Relaxed structures: Im-3m Nb(100) on Pbca HfO2(010)

5 cells of Nb(100) on 2 of HfO2(010), with [012] along [10-1]; the film is strained by +0.1% and −3.3% in the plane and +2.1% along its normal. The learned potential PET-MAD placed the film on the substrate, for up to three pairs of terminations. DFT then relaxed up to 6 Å on each side of the interface, with the rest of the substrate held and the rest of the film rigid, and the same atoms of each slab alone.

The strained slab of Im-3m Nb(100) alone (Nb35), relaxed in r2SCAN+rVV10:
35
Lattice="5.037 5.2138 0 -5.037 5.2138 0 0 0 23.04" pbc="T T F"
Nb 0.792 1.362 6.643
Nb -2.23 2.405 6.643
Nb 1.8 4.49 6.643
Nb -1.222 5.533 6.643
Nb -0.215 8.661 6.643
Nb -0.216 3.452 8.157
Nb -3.239 4.494 8.157
Nb 3.813 5.537 8.157
Nb 0.791 6.58 8.157
Nb -2.231 7.623 8.157
Nb 0.791 1.37 9.795
Nb -2.231 2.413 9.795
Nb 1.798 4.498 9.795
Nb -1.224 5.541 9.795
Nb -0.217 8.669 9.795
Nb -0.216 3.459 11.518
Nb -3.239 4.502 11.518
Nb 3.813 5.545 11.518
Nb 0.791 6.588 11.518
Nb -2.231 7.63 11.518
Nb 0.791 1.373 13.206
Nb -2.231 2.416 13.206
Nb 1.798 4.502 13.206
Nb -1.224 5.544 13.206
Nb -0.216 8.673 13.206
Nb -0.218 3.456 14.885
Nb -3.24 4.499 14.885
Nb 3.811 5.542 14.885
Nb 0.789 6.584 14.885
Nb -2.233 7.627 14.885
Nb 0.788 1.365 16.404
Nb -2.234 2.407 16.404
Nb 1.796 4.493 16.404
Nb -1.227 5.536 16.404
Nb -0.219 8.664 16.404
